Relaxed crystal structures

Hf5Pb2C4 (P-3m1), relaxed in r2SCAN:
{"group": "P-3m1", "cell": {"a": 3.311, "c": 19.649}, "sites": [["Hf", "1a", 0, 0, 0], ["C", "2d", "1/3", "2/3", 0.0684], ["Hf", "2d", "2/3", "1/3", 0.1324], ["C", "2c", 0, 0, 0.2069], ["Hf", "2d", "1/3", "2/3", 0.2646], ["Pb", "2d", "2/3", "1/3", 0.4032]]}

Hf5Sn2C4 (P-3m1), relaxed in r2SCAN:
{"group": "P-3m1", "cell": {"a": 3.294, "c": 19.086}, "sites": [["Hf", "1a", 0, 0, 0], ["C", "2d", "1/3", "2/3", 0.0706], ["Hf", "2d", "2/3", "1/3", 0.1369], ["C", "2c", 0, 0, 0.2132], ["Hf", "2d", "1/3", "2/3", 0.2735], ["Sn", "2d", "2/3", "1/3", 0.4081]]}

Ca2Zr4Ta4C9 (R-3m), relaxed in r2SCAN:
{"group": "R-3m", "cell": {"a": 3.26, "c": 83.235}, "sites": [["C", "3a", 0, 0, 0], ["Zr", "6c", 0, 0, 0.3497], ["C", "6c", 0, 0, 0.7], ["Ta", "6c", 0, 0, 0.0482], ["C", "6c", 0, 0, 0.3965], ["Zr", "6c", 0, 0, 0.7467], ["C", "6c", 0, 0, 0.0966], ["Ta", "6c", 0, 0, 0.4453], ["C", "6c", 0, 0, 0.7929], ["Ca", "6c", 0, 0, 0.1447]]}

Y2Zr3Ta2C6 (R-3m), relaxed in r2SCAN:
{"group": "R-3m", "cell": {"a": 3.315, "c": 58.376}, "sites": [["Zr", "3a", 0, 0, 0], ["C", "6c", 0, 0, 0.3568], ["Ta", "6c", 0, 0, 0.7117], ["C", "6c", 0, 0, 0.0658], ["Zr", "6c", 0, 0, 0.4226], ["C", "6c", 0, 0, 0.7798], ["Y", "6c", 0, 0, 0.1364]]}

NaZr8TaC8Bi2 (R-3m), relaxed in r2SCAN:
{"group": "R-3m", "cell": {"a": 3.35, "c": 94.128}, "sites": [["Ta", "3a", 0, 0, 0], ["C", "6c", 0, 0, 0.3463], ["Zr", "6c", 0, 0, 0.6946], ["C", "6c", 0, 0, 0.0419], ["Zr", "6c", 0, 0, 0.3897], ["C", "6c", 0, 0, 0.7376], ["Zr", "6c", 0, 0, 0.0847], ["C", "6c", 0, 0, 0.4337], ["Zr", "6c", 0, 0, 0.7793], ["Bi", "6c", 0, 0, 0.1389], ["Na", "3b", 0, 0, 0.5]]}

NaZr8TaC8Bi2 (P3m1), relaxed in r2SCAN:
{"group": "P3m1", "cell": {"a": 3.35, "c": 31.417}, "sites": [["Ta", "1a", 0, 0, 0], ["C", "1b", "1/3", "2/3", 0.0387], ["Zr", "1c", "2/3", "1/3", 0.0837], ["C", "1a", 0, 0, 0.1256], ["Zr", "1b", "1/3", "2/3", 0.169], ["C", "1c", "2/3", "1/3", 0.2125], ["Zr", "1a", 0, 0, 0.2537], ["C", "1b", "1/3", "2/3", 0.3007], ["Zr", "1c", "2/3", "1/3", 0.3374], ["Bi", "1a", 0, 0, 0.4164], ["Na", "1b", "1/3", "2/3", 0.5004], ["Bi", "1a", 0, 0, 0.5837], ["Zr", "1b", "1/3", "2/3", 0.6626], ["C", "1c", "2/3", "1/3", 0.6993], ["Zr", "1a", 0, 0, 0.7463], ["C", "1b", "1/3", "2/3", 0.7875], ["Zr", "1c", "2/3", "1/3", 0.831], ["C", "1a", 0, 0, 0.8744], ["Zr", "1b", "1/3", "2/3", 0.9163], ["C", "1c", "2/3", "1/3", 0.9613]]}

NaZr8TaC8Sb2 (P3m1), relaxed in r2SCAN:
{"group": "P3m1", "cell": {"a": 3.338, "c": 31.051}, "sites": [["Ta", "1a", 0, 0, 0], ["C", "1b", "1/3", "2/3", 0.0394], ["Zr", "1c", "2/3", "1/3", 0.0846], ["C", "1a", 0, 0, 0.1275], ["Zr", "1b", "1/3", "2/3", 0.1712], ["C", "1c", "2/3", "1/3", 0.2155], ["Zr", "1a", 0, 0, 0.2575], ["C", "1b", "1/3", "2/3", 0.3046], ["Zr", "1c", "2/3", "1/3", 0.3428], ["Sb", "1a", 0, 0, 0.4179], ["Na", "1b", "1/3", "2/3", 0.5005], ["Sb", "1a", 0, 0, 0.5823], ["Zr", "1b", "1/3", "2/3", 0.6572], ["C", "1c", "2/3", "1/3", 0.6955], ["Zr", "1a", 0, 0, 0.7426], ["C", "1b", "1/3", "2/3", 0.7846], ["Zr", "1c", "2/3", "1/3", 0.8289], ["C", "1a", 0, 0, 0.8726], ["Zr", "1b", "1/3", "2/3", 0.9155], ["C", "1c", "2/3", "1/3", 0.9607]]}

NaZr8TaC8Sb2 (P31m), relaxed in r2SCAN:
{"group": "P31m", "cell": {"a": 5.781, "c": 31.056}, "sites": [["Ta", "1a", 0, 0, 0], ["Zr", "2b", "1/3", "2/3", 0], ["C", "3c", 0.3247, 0, 0.042], ["Zr", "3c", 0.6671, 0, 0.0865], ["C", "1a", 0, 0, 0.1298], ["C", "2b", "1/3", "2/3", 0.1299], ["Zr", "3c", 0.3334, 0, 0.1734], ["C", "3c", 0.6763, 0, 0.2179], ["Ta", "1a", 0, 0, 0.2582], ["Zr", "2b", "1/3", "2/3", 0.259], ["C", "3c", 0.3269, 0, 0.3035], ["Zr", "3c", 0.6657, 0, 0.3424], ["Sb", "1a", 0, 0, 0.4173], ["Sb", "2b", "1/3", "2/3", 0.418], ["Na", "3c", 0.3326, 0, 0.5005], ["Sb", "1a", 0, 0, 0.5828], ["Sb", "2b", "1/3", "2/3", 0.5821], ["Zr", "3c", 0.3344, 0, 0.6576], ["C", "3c", 0.6732, 0, 0.6965], ["Ta", "1a", 0, 0, 0.7418], ["Zr", "2b", "1/3", "2/3", 0.741], ["C", "3c", 0.3237, 0, 0.7821], ["Zr", "3c", 0.6666, 0, 0.8266], ["C", "1a", 0, 0, 0.8702], ["C", "2b", "1/3", "2/3", 0.8702], ["Zr", "3c", 0.3329, 0, 0.9135], ["C", "3c", 0.6754, 0, 0.958]]}

NaZr8TaC8Sb2 (R-3m), relaxed in r2SCAN:
{"group": "R-3m", "cell": {"a": 3.339, "c": 93.057}, "sites": [["Ta", "3a", 0, 0, 0], ["C", "6c", 0, 0, 0.3465], ["Zr", "6c", 0, 0, 0.6949], ["C", "6c", 0, 0, 0.0425], ["Zr", "6c", 0, 0, 0.3905], ["C", "6c", 0, 0, 0.7386], ["Zr", "6c", 0, 0, 0.0859], ["C", "6c", 0, 0, 0.4349], ["Zr", "6c", 0, 0, 0.7811], ["Sb", "6c", 0, 0, 0.1394], ["Na", "3b", 0, 0, 0.5]]}
